Relaxed structures from a DFT study of interstitial H near the interface of SiO2 on the polar faces of GaN

They can include metastable forms and reference structures, such as a clean host or a free molecule. Learned potentials proposed many of the starting structures, and made any amorphous part.

A periodic cell (Ga79H7N75O73Si33, charge -1), relaxed in r2SCAN:
267
Lattice="11.4786 0 0 -0.4415 11.4701 0 0.483 -0.349 25.1699" pbc="T T T"
N 8.507 7.199 0.508
N 9.406 4.178 0.719
N 5.45 8.001 0.712
N 4.613 11.073 0.655
N 1.908 0.407 0.795
N 6.273 4.866 0.763
N 3.242 5.709 0.78
N 0.157 6.484 0.76
N 10.743 9.564 0.849
N 10.331 1.183 0.926
N 7.219 1.914 0.911
N 1.039 3.455 0.881
N 7.742 10.349 0.862
N 4.133 2.679 0.997
Ga 8.038 5.433 1.273
Ga 10.297 7.737 1.29
Ga 7.233 8.534 1.339
N 2.358 8.781 1.275
Ga 6.773 0.102 1.409
Ga 3.725 0.832 1.374
Ga 11.15 4.737 1.377
Ga 5.02 6.195 1.402
Ga 1.902 7.005 1.435
Ga 4.126 9.315 1.376
Ga 1.052 10.065 1.425
Ga 0.602 1.672 1.492
Ga 8.998 2.429 1.454
Ga 5.898 3.171 1.542
Ga 2.796 3.968 1.478
Ga 9.478 10.878 1.508
N 11.155 4.706 3.344
N 8.08 5.486 3.274
N 10.28 7.765 3.286
N 7.228 8.519 3.301
N 6.775 0.121 3.374
N 3.69 0.861 3.363
N 0.603 1.671 3.425
N 8.97 2.428 3.408
N 2.794 3.942 3.411
N 5.009 6.241 3.353
N 1.898 6.935 3.419
N 4.205 9.317 3.376
N 0.983 10.114 3.402
N 9.423 10.837 3.437
N 5.887 3.175 3.46
Ga 2.367 8.796 3.812
Ga 1.92 0.379 4.024
Ga 10.311 1.158 4.031
Ga 7.215 1.891 4.029
Ga 4.104 2.647 4.023
Ga 1.014 3.462 4.011
Ga 9.392 4.227 3.978
Ga 6.338 4.982 3.997
Ga 3.25 5.726 4.019
Ga 0.122 6.491 3.976
Ga 8.536 7.248 3.958
Ga 5.466 8.023 3.99
Ga 10.742 9.537 4.002
Ga 7.649 10.304 3.987
Ga 4.577 11.077 4.022
N 9.386 4.23 5.937
N 0.125 6.502 5.944
N 8.519 7.26 5.93
N 2.365 8.815 5.887
N 1.909 0.382 5.975
N 10.302 1.151 5.988
N 7.193 1.901 5.971
N 4.095 2.676 5.981
N 1.008 3.449 5.953
N 6.326 4.982 5.952
N 3.26 5.734 5.96
N 5.457 8.021 5.958
N 10.746 9.54 5.955
N 7.648 10.308 5.953
N 4.565 11.089 5.983
Ga 1.926 7.036 6.501
Ga 6.775 0.116 6.594
Ga 3.666 0.883 6.589
Ga 0.604 1.663 6.593
Ga 8.956 2.439 6.553
Ga 5.875 3.201 6.572
Ga 2.763 3.973 6.581
Ga 11.159 4.713 6.563
Ga 8.07 5.493 6.611
Ga 5.009 6.248 6.611
Ga 10.277 7.775 6.574
Ga 7.209 8.532 6.601
Ga 4.114 9.289 6.566
Ga 1.04 10.055 6.57
Ga 9.425 10.811 6.568
N 1.941 7.03 8.447
N 3.652 0.89 8.54
N 8.933 2.442 8.487
N 5.855 3.215 8.525
N 2.723 3.994 8.524
N 11.15 4.697 8.511
N 10.27 7.781 8.528
N 9.443 10.804 8.521
N 6.78 0.124 8.554
N 0.611 1.658 8.555
N 8.044 5.492 8.582
N 5.004 6.254 8.573
N 7.213 8.543 8.569
N 4.14 9.297 8.563
N 1.027 10.076 8.569
Ga 10.275 1.162 9.04
Ga 0.176 6.508 9.015
Ga 7.176 1.935 9.143
Ga 4.058 2.717 9.074
Ga 2.348 8.778 9.145
Ga 4.555 11.112 9.128
Ga 1.913 0.379 9.233
Ga 0.986 3.446 9.211
Ga 9.383 4.206 9.152
Ga 3.222 5.76 9.19
Ga 8.523 7.266 9.221
Ga 5.469 8.014 9.22
Ga 10.756 9.532 9.213
Ga 7.687 10.327 9.187
Ga 6.276 4.97 9.261
N 10.237 1.177 10.921
N 0.234 6.513 10.886
N 3.986 2.754 10.955
N 7.132 1.949 11.092
N 9.363 4.196 11.096
N 3.233 5.756 11.117
N 2.383 8.784 11.101
N 7.748 10.356 11.136
N 4.538 11.142 11.113
N 0.907 3.423 11.241
N 8.517 7.255 11.198
N 5.49 8.04 11.249
N 1.929 0.397 11.301
N 6.219 4.95 11.279
N 10.789 9.479 11.252
Ga 4.135 9.334 11.488
Ga 11.111 4.838 11.624
Ga 6.801 0.15 11.693
Ga 3.749 1.036 11.729
Ga 0.441 1.568 11.717
Ga 8.923 2.407 11.686
Ga 5.723 3.114 11.721
Ga 10.357 7.592 11.679
Ga 9.542 10.896 11.699
Ga 2.728 3.994 11.808
Ga 8.021 5.439 11.786
Ga 1.903 6.989 11.801
Ga 7.277 8.603 11.89
Ga 1.093 10.019 11.895
Ga 4.912 6.263 11.979
O 10.632 6.048 13.075
O 10.94 0.31 13.22
O 4.891 2.053 13.188
H 2.752 3.946 13.333
H 1.7 6.903 13.31
O 6.187 11.275 13.428
O 8.918 1.984 13.452
O 8.178 5.296 13.579
O 1.394 9.701 13.641
O 7.42 8.913 13.686
O 4.757 6.397 13.809
Si 9.8 0.917 14.272
Si 9.6 5.586 14.253
Si 7.059 10.33 14.389
Si 4.959 2.444 14.778
O 3.52 10.642 14.818
O 8.461 11.116 14.762
O 6.035 3.673 14.857
Si 2.343 9.501 14.906
O 10.146 4.256 14.967
O 3.107 8.078 14.97
Si 3.892 6.675 15.146
O 3.506 2.892 15.322
O 9.593 6.838 15.281
O 2.799 5.468 15.36
O 10.546 1.675 15.493
O 5.467 1.199 15.655
O 0.974 3.471 15.679
O 6.049 10.198 15.667
Si 4.706 11.09 15.845
Si 10.881 3.202 15.938
Si 2.485 3.989 15.938
O 7.309 5.878 16.013
Si 6.746 4.345 16.152
O 1.481 9.671 16.249
Si 8.463 6.971 16.417
O 4.745 6.79 16.561
O 8.098 8.541 16.618
O 7.894 3.344 16.684
O 10.371 9.93 16.677
O 5.593 4.443 17.294
O 4.129 10.893 17.332
Si 0.344 9.631 17.364
Si 8.93 9.709 17.394
O 10.341 3.38 17.473
O 2.623 4.025 17.527
O 8.005 11.021 17.592
O 9.049 6.5 17.848
Si 5.215 5.922 17.871
Si 8.804 3.238 18.032
O 0.287 8.144 18.049
O 0.69 10.838 18.407
O 6.542 6.421 18.708
Si 4.787 -0.02 18.828
O 8.564 1.843 18.79
Si 7.924 0.366 18.907
Si 2.66 4.852 18.899
O 3.992 5.786 18.915
O 9.34 9.288 18.913
O 6.329 0.42 18.989
O 1.342 5.795 19.031
O 3.899 1.315 19.079
O 8.334 4.386 19.084
Si 8.091 5.993 19.055
Si 0.869 7.322 19.328
O 2.227 8.124 19.675
O 3.932 10.208 19.782
Si 1.052 -0.113 19.949
O 2.768 3.694 20.01
O 1.612 1.378 20.233
Si 3.074 2.121 20.234
O 8.002 11.076 20.249
Si 9.334 10.163 20.288
O 10.995 -0.251 20.421
O 8.584 6.66 20.427
O 11.213 7.241 20.513
Si 2.767 9.381 20.529
O 1.512 10.355 20.818
Si 9.766 7.422 21.241
O 9.429 9.004 21.395
O 4 2.103 21.553
O 3.188 8.779 21.942
O 5.277 -0.046 22.394
Si 4.848 1.452 22.771
O 9.688 6.802 22.759
Si 2.381 8.821 23.346
O 6.125 2.203 23.448
O 5.764 8.907 23.369
O 1.206 7.72 23.482
O 9.845 2.268 23.604
O 4.888 4.336 23.617
O 8.39 4.416 23.648
O 11.072 4.693 23.594
O 2.342 5.042 23.604
O 1.701 10.306 23.561
O 7.026 6.55 23.668
O 7.757 -0.281 23.828
O 1.129 1.24 23.77
O 4.365 6.813 23.798
O 8.368 8.636 23.835
Ga 5.569 10.624 23.828
O 9.903 10.679 23.819
O 3.691 1.151 23.933
Si 8.578 7.049 23.928
Ga 6.627 3.958 23.97
Ga 0.831 5.982 23.969
Ga 10.872 0.905 24.124
Si 9.835 3.8 24.063
Si 5.771 7.531 24.106
Si 2.34 0.296 24.201
Si 3.794 5.341 24.157
H 3.436 8.865 24.318
Si 8.45 10.17 24.258
H 1.543 3.064 25.026
H 11.212 9.317 24.999
H 7.669 1.523 25.054
H 4.645 2.361 25.149

A periodic cell (Ga79H7N75O73Si33, charge -1), relaxed in r2SCAN:
267
Lattice="11.4786 0 0 -0.4415 11.4701 0 0.483 -0.349 25.1699" pbc="T T T"
N 2.318 8.84 0.447
N 8.44 7.215 0.501
N 4.593 11.129 0.622
N 9.38 4.194 0.71
N 3.235 5.743 0.714
N 0.124 6.487 0.73
N 6.245 4.878 0.756
N 10.717 9.567 0.834
N 1.89 0.454 0.857
N 10.319 1.197 0.924
N 7.198 1.927 0.919
N 1.014 3.472 0.863
N 7.73 10.364 0.863
N 4.108 2.72 0.984
N 5.451 8.013 0.997
Ga 10.238 7.737 1.244
Ga 4.141 9.301 1.16
Ga 8.003 5.453 1.269
Ga 1.899 7.067 1.278
Ga 1.048 10.075 1.325
Ga 6.757 0.109 1.407
Ga 3.722 0.875 1.372
Ga 8.977 2.441 1.449
Ga 2.773 4.012 1.442
Ga 11.124 4.746 1.373
Ga 5.02 6.256 1.359
Ga 7.173 8.554 1.365
Ga 0.573 1.704 1.509
Ga 5.879 3.193 1.539
Ga 9.457 10.891 1.507
N 10.257 7.774 3.248
N 11.148 4.726 3.333
N 8.06 5.5 3.27
N 1.904 7.048 3.265
N 7.239 8.556 3.349
N 4.071 9.349 3.261
N 1.018 10.071 3.293
N 6.755 0.122 3.371
N 3.677 0.9 3.353
N 0.587 1.681 3.433
N 8.954 2.442 3.405
N 2.764 3.98 3.381
N 4.981 6.221 3.354
N 9.425 10.855 3.435
N 5.872 3.188 3.457
Ga 5.415 8.054 3.838
Ga 0.127 6.529 3.905
Ga 2.358 8.824 3.94
Ga 10.743 9.539 3.949
Ga 1.914 0.375 3.972
Ga 10.293 1.175 4.033
Ga 7.191 1.899 4.021
Ga 4.083 2.686 4.009
Ga 1.002 3.478 4.003
Ga 9.373 4.247 3.97
Ga 6.313 4.999 3.994
Ga 3.224 5.772 3.962
Ga 8.516 7.264 3.957
Ga 7.645 10.321 3.998
Ga 4.54 11.076 3.976
N 1.895 0.379 5.935
N 0.999 3.461 5.942
N 9.375 4.243 5.929
N 3.225 5.76 5.918
N 0.128 6.521 5.89
N 8.514 7.269 5.929
N 5.428 8.049 5.887
N 2.346 8.826 5.916
N 10.748 9.555 5.914
N 10.29 1.163 5.987
N 7.178 1.916 5.965
N 4.078 2.694 5.969
N 6.312 4.997 5.952
N 7.641 10.331 5.96
N 4.549 11.096 5.952
Ga 8.942 2.451 6.547
Ga 11.15 4.732 6.536
Ga 1.907 7.037 6.514
Ga 10.274 7.788 6.547
Ga 6.758 0.13 6.583
Ga 3.653 0.892 6.564
Ga 0.597 1.671 6.573
Ga 5.86 3.216 6.565
Ga 2.752 3.995 6.565
Ga 8.057 5.506 6.605
Ga 4.989 6.28 6.561
Ga 7.182 8.542 6.56
Ga 4.121 9.303 6.562
Ga 1.017 10.077 6.581
Ga 9.419 10.818 6.558
N 1.93 7.04 8.449
N 6.767 0.135 8.548
N 3.643 0.898 8.524
N 0.608 1.665 8.539
N 8.924 2.449 8.482
N 5.846 3.222 8.52
N 2.72 4.005 8.513
N 11.143 4.711 8.489
N 4.992 6.268 8.543
N 10.267 7.794 8.509
N 7.2 8.551 8.546
N 9.439 10.807 8.515
N 8.037 5.502 8.577
N 4.13 9.309 8.559
N 1.018 10.088 8.568
Ga 10.27 1.169 9.028
Ga 0.163 6.516 9.011
Ga 7.167 1.944 9.143
Ga 4.051 2.724 9.072
Ga 9.376 4.215 9.141
Ga 2.339 8.791 9.146
Ga 4.547 11.124 9.129
Ga 1.909 0.391 9.233
Ga 0.979 3.457 9.191
Ga 6.264 4.981 9.243
Ga 3.219 5.769 9.182
Ga 8.513 7.28 9.204
Ga 5.463 8.021 9.206
Ga 10.75 9.539 9.216
Ga 7.676 10.333 9.174
N 10.234 1.181 10.911
N 0.226 6.517 10.88
N 3.987 2.755 10.96
N 7.127 1.952 11.097
N 9.359 4.2 11.085
N 3.229 5.762 11.112
N 2.374 8.795 11.104
N 7.742 10.362 11.13
N 4.535 11.146 11.121
N 0.904 3.428 11.223
N 8.511 7.266 11.192
N 5.488 8.045 11.24
N 1.929 0.401 11.302
N 6.216 4.952 11.266
N 10.792 9.483 11.263
Ga 4.13 9.334 11.482
Ga 11.108 4.838 11.615
Ga 6.799 0.154 11.707
Ga 3.747 1.041 11.743
Ga 0.438 1.573 11.708
Ga 8.922 2.411 11.681
Ga 5.721 3.116 11.732
Ga 10.351 7.594 11.674
Ga 9.538 10.902 11.691
Ga 2.721 3.997 11.803
Ga 8.018 5.445 11.776
Ga 1.897 6.995 11.794
Ga 7.272 8.614 11.896
Ga 1.096 10.028 11.927
Ga 4.915 6.264 11.965
O 10.638 6.032 13.073
O 10.951 0.313 13.207
O 4.88 2.046 13.22
H 2.732 3.941 13.329
H 1.686 6.928 13.304
O 8.938 1.991 13.449
O 6.648 -0.155 13.454
O 8.18 5.305 13.571
O 7.401 8.938 13.695
O 1.452 9.762 13.68
O 4.798 6.368 13.797
Si 9.82 0.923 14.268
Si 9.602 5.577 14.252
Si 7.069 10.358 14.413
Si 4.957 2.429 14.818
O 8.49 11.122 14.774
O 6.056 3.643 14.882
O 3.17 8.085 14.916
O 10.128 4.248 14.984
Si 2.379 9.496 14.953
O 3.534 10.653 14.962
Si 3.931 6.673 15.125
O 2.813 5.491 15.336
O 9.621 6.83 15.281
O 3.509 2.917 15.351
O 10.579 1.677 15.484
O 0.976 3.504 15.69
O 6.089 10.236 15.716
O 5.432 1.204 15.75
Si 10.888 3.203 15.947
Si 2.488 4.026 15.942
O 7.365 5.847 16.038
Si 4.729 11.084 15.978
Si 6.774 4.32 16.171
O 1.533 9.557 16.318
Si 8.516 6.951 16.442
O 4.785 6.788 16.542
O 7.901 3.301 16.712
O 8.181 8.529 16.655
O 10.493 9.882 16.854
O 5.618 4.445 17.308
O 10.348 3.352 17.487
O 2.611 4.113 17.529
Si 0.482 9.589 17.517
Si 9.012 9.661 17.486
O 4.217 10.81 17.485
O 8.099 10.985 17.676
Si 5.264 5.938 17.861
O 9.111 6.477 17.87
Si 8.815 3.209 18.058
O 0.49 8.162 18.306
O 0.904 10.791 18.539
O 6.596 6.437 18.687
O 8.564 1.825 18.834
Si 2.736 4.871 18.933
O 4.053 5.826 18.919
Si 4.86 -0.163 19.015
Si 7.997 0.322 18.992
O 9.361 9.205 19.006
O 6.405 0.285 19.134
O 8.351 4.373 19.097
Si 8.131 5.983 19.069
O 1.445 5.807 19.212
O 3.977 1.177 19.263
Si 0.965 7.303 19.605
O 2.899 3.666 19.975
O 4.005 10.065 19.994
Si 1.18 -0.13 20.066
O 2.246 8.065 20.226
O 1.634 1.41 20.274
Si 3.118 2.103 20.295
O 8.128 11.077 20.335
Si 9.419 10.109 20.361
O 8.587 6.641 20.459
O 10.675 11.119 20.47
O 11.213 7.132 20.663
Si 2.854 9.39 20.934
O 1.663 10.476 21.064
Si 9.753 7.365 21.329
O 9.479 8.96 21.474
H 5.549 7.268 21.622
O 3.956 2.173 21.667
O 5.364 0.035 22.344
O 3.274 8.936 22.434
Si 4.831 1.468 22.817
O 9.613 6.766 22.84
Si 5.59 7.459 23.078
O 4.943 4.539 23.461
O 11.047 4.608 23.533
O 1.188 7.605 23.481
O 9.804 2.231 23.622
O 6.019 2.262 23.584
O 8.357 4.396 23.633
O 2.318 4.949 23.607
O 6.923 6.564 23.581
O 5.683 8.943 23.579
O 1.124 1.133 23.722
O 4.159 6.926 23.73
O 7.78 -0.24 23.817
Si 2.362 8.648 23.791
O 8.289 8.658 23.8
Ga 5.594 10.695 23.813
O 9.9 10.651 23.836
Ga 0.782 5.876 23.946
Si 8.444 7.074 23.946
O 1.704 10.157 23.878
O 3.695 1.025 23.951
Ga 6.596 4.031 23.989
Ga 10.858 0.884 24.124
Si 9.79 3.772 24.054
Si 3.766 5.383 24.094
Si 2.323 0.241 24.265
Si 8.431 10.17 24.266
H 1.515 3.082 25.009
H 11.142 9.345 24.988
H 7.65 1.543 25.063
H 4.679 2.387 25.139

A periodic cell (Ga79H7N75O73Si33, charge +1), relaxed in HSE06:
267
Lattice="11.4786 0 0 -0.4415 11.4701 0 0.483 -0.349 25.1699" pbc="T T T"
N 2.314 8.865 0.431
N 8.46 7.233 0.499
N 4.616 11.132 0.648
N 9.387 4.203 0.686
N 6.254 4.895 0.731
N 3.237 5.751 0.706
N 0.125 6.494 0.71
N 5.416 8.038 0.675
N 1.919 0.475 0.837
N 1.021 3.485 0.848
N 10.72 9.581 0.828
N 7.734 10.382 0.849
N 10.334 1.208 0.902
N 7.21 1.941 0.905
N 4.115 2.726 0.94
Ga 4.075 9.349 1.245
Ga 8.023 5.453 1.261
Ga 1.885 7.071 1.267
Ga 10.263 7.752 1.257
Ga 7.208 8.57 1.33
Ga 1.038 10.101 1.327
Ga 6.792 0.139 1.441
Ga 3.727 0.902 1.39
Ga 8.995 2.454 1.439
Ga 2.774 4.012 1.433
Ga 11.129 4.755 1.365
Ga 5.007 6.221 1.369
Ga 0.583 1.72 1.502
Ga 5.885 3.202 1.524
Ga 9.473 10.91 1.504
N 8.064 5.509 3.244
N 1.905 7.059 3.242
N 10.257 7.788 3.239
N 4.097 9.33 3.224
N 3.687 0.903 3.341
N 11.153 4.735 3.315
N 4.994 6.271 3.303
N 7.195 8.552 3.275
N 1.031 10.083 3.279
N 6.761 0.134 3.37
N 0.595 1.688 3.416
N 8.961 2.451 3.385
N 5.873 3.204 3.43
N 2.777 3.989 3.36
N 9.426 10.86 3.418
Ga 3.223 5.783 3.947
Ga 0.125 6.534 3.905
Ga 8.512 7.272 3.936
Ga 5.422 8.06 3.93
Ga 2.352 8.824 3.937
Ga 1.916 0.387 3.977
Ga 10.298 1.184 4.03
Ga 7.201 1.922 4.02
Ga 4.091 2.697 4.012
Ga 1.008 3.487 3.997
Ga 9.381 4.255 3.965
Ga 6.322 5.011 3.979
Ga 10.749 9.551 3.951
Ga 7.649 10.324 3.986
Ga 4.55 11.089 3.979
N 1.9 0.387 5.921
N 7.179 1.925 5.947
N 1.003 3.469 5.923
N 9.375 4.252 5.909
N 6.309 5.009 5.921
N 3.233 5.769 5.888
N 0.131 6.528 5.871
N 8.509 7.282 5.894
N 5.43 8.056 5.893
N 2.355 8.833 5.891
N 10.752 9.562 5.897
N 7.641 10.328 5.93
N 4.549 11.095 5.929
N 10.292 1.171 5.969
N 4.082 2.7 5.952
Ga 8.945 2.46 6.542
Ga 11.152 4.737 6.53
Ga 1.909 7.042 6.505
Ga 10.274 7.795 6.536
Ga 9.421 10.825 6.549
Ga 6.762 0.135 6.572
Ga 3.655 0.9 6.562
Ga 0.599 1.68 6.57
Ga 5.863 3.225 6.561
Ga 2.754 4.001 6.558
Ga 8.057 5.515 6.592
Ga 4.988 6.276 6.572
Ga 7.193 8.55 6.573
Ga 4.116 9.314 6.577
Ga 1.019 10.085 6.577
N 1.929 7.043 8.429
N 6.767 0.139 8.523
N 3.645 0.902 8.507
N 0.609 1.669 8.522
N 8.924 2.454 8.464
N 5.846 3.229 8.503
N 2.721 4.01 8.494
N 11.143 4.715 8.47
N 4.991 6.271 8.53
N 10.264 7.797 8.486
N 7.2 8.556 8.533
N 4.13 9.313 8.546
N 1.018 10.091 8.547
N 9.437 10.811 8.494
N 8.034 5.508 8.552
Ga 10.271 1.173 9.015
Ga 0.16 6.519 9
Ga 7.166 1.948 9.131
Ga 4.052 2.729 9.064
Ga 9.374 4.221 9.128
Ga 2.334 8.793 9.138
Ga 4.548 11.132 9.123
Ga 1.909 0.394 9.226
Ga 0.978 3.461 9.185
Ga 6.265 4.985 9.242
Ga 3.217 5.772 9.175
Ga 8.514 7.282 9.197
Ga 5.464 8.023 9.204
Ga 10.749 9.542 9.204
Ga 7.676 10.341 9.166
N 10.233 1.183 10.89
N 3.986 2.756 10.947
N 0.219 6.519 10.865
N 7.122 1.954 11.078
N 9.355 4.203 11.064
N 3.226 5.764 11.096
N 2.373 8.797 11.083
N 7.739 10.368 11.111
N 4.532 11.149 11.101
N 0.897 3.429 11.204
N 8.508 7.267 11.172
N 5.483 8.048 11.221
N 10.787 9.484 11.237
N 1.927 0.403 11.281
N 6.213 4.954 11.254
Ga 4.128 9.338 11.46
Ga 11.101 4.841 11.601
Ga 6.796 0.157 11.695
Ga 3.745 1.044 11.731
Ga 0.435 1.574 11.689
Ga 8.92 2.413 11.66
Ga 5.717 3.116 11.721
Ga 10.346 7.594 11.662
Ga 9.537 10.906 11.673
Ga 2.715 3.998 11.786
Ga 8.018 5.446 11.767
Ga 1.893 6.997 11.776
Ga 7.269 8.618 11.876
Ga 1.091 10.028 11.906
Ga 4.909 6.267 11.959
O 10.622 6.036 13.055
O 10.939 0.317 13.181
O 4.862 2.039 13.21
H 2.726 3.932 13.316
H 1.676 6.927 13.29
O 6.629 -0.165 13.435
O 8.935 1.987 13.422
O 8.181 5.292 13.556
O 7.398 8.946 13.667
O 1.456 9.742 13.65
O 4.765 6.389 13.786
Si 9.81 0.923 14.246
Si 9.598 5.572 14.241
Si 7.061 10.358 14.388
O 8.475 11.127 14.749
Si 4.933 2.399 14.815
O 6.037 3.603 14.898
Si 2.346 9.467 14.943
O 10.135 4.252 14.977
O 3.109 8.047 14.956
O 3.518 10.601 14.97
Si 3.908 6.654 15.126
O 3.489 2.888 15.349
O 2.811 5.457 15.332
O 9.596 6.821 15.272
O 10.568 1.673 15.46
O 5.385 1.165 15.75
O 0.966 3.483 15.7
O 6.085 10.221 15.693
Si 10.877 3.193 15.936
Si 2.476 4 15.94
O 7.349 5.813 16.038
Si 4.718 11.042 15.959
Si 6.759 4.288 16.177
O 1.471 9.577 16.286
Si 8.492 6.923 16.432
O 4.773 6.761 16.539
O 7.887 3.275 16.72
O 8.14 8.496 16.66
O 10.431 9.874 16.849
O 5.612 4.422 17.32
O 10.336 3.327 17.477
O 2.603 4.097 17.531
Si 0.427 9.589 17.48
Si 8.955 9.639 17.479
O 4.233 10.741 17.492
O 8.028 10.953 17.684
Si 5.264 5.918 17.854
O 9.097 6.454 17.858
Si 8.81 3.191 18.053
O 0.473 8.166 18.276
O 0.848 10.786 18.512
O 6.591 6.412 18.696
O 8.556 1.806 18.834
Si 2.732 4.875 18.917
O 4.054 5.811 18.919
Si 4.834 -0.123 18.966
Si 7.963 0.32 18.986
O 9.32 9.198 19.002
O 8.354 4.35 19.1
Si 8.128 5.957 19.057
O 6.364 0.328 19.168
O 3.921 1.201 19.151
O 1.45 5.819 19.204
Si 0.966 7.316 19.561
Si 1.109 -0.133 20.024
O 2.875 3.671 19.981
O 1.6 1.397 20.236
Si 3.067 2.099 20.203
O 2.268 8.094 20.157
O 4.008 10.224 20.153
Si 9.368 10.107 20.343
O 8.067 11.059 20.335
O 8.608 6.617 20.445
O 10.611 11.136 20.448
O 11.236 7.176 20.649
Si 2.782 9.402 20.927
O 1.578 10.462 21.035
Si 9.762 7.379 21.282
O 9.452 8.962 21.463
O 3.954 2.063 21.568
H 4.791 10.962 21.57
O 5.551 0.06 22.304
O 3.211 8.985 22.441
Si 4.825 1.506 22.76
O 9.651 6.79 22.815
O 5.671 8.99 23.4
O 6.029 2.226 23.518
O 4.927 4.461 23.496
O 11.054 4.615 23.519
O 1.163 7.621 23.49
O 9.821 2.237 23.608
O 8.365 4.391 23.607
O 2.346 5.025 23.56
O 6.978 6.593 23.641
O 1.176 1.197 23.733
O 7.805 -0.226 23.81
O 4.286 6.913 23.775
Si 2.293 8.695 23.785
O 8.287 8.673 23.828
O 9.929 10.673 23.828
O 3.773 0.867 23.852
Ga 0.781 5.883 23.925
Si 8.53 7.091 23.935
O 1.608 10.177 23.883
Ga 5.655 10.684 23.935
Si 9.802 3.775 24.033
Ga 6.615 4.027 23.961
Ga 10.898 0.911 24.104
Si 3.79 5.385 24.084
Si 5.735 7.577 24.08
Si 2.328 0.245 24.257
Si 8.472 10.196 24.258
H 1.512 3.081 24.997
H 11.151 9.359 24.985
H 7.681 1.541 25.053
H 4.684 2.394 25.098
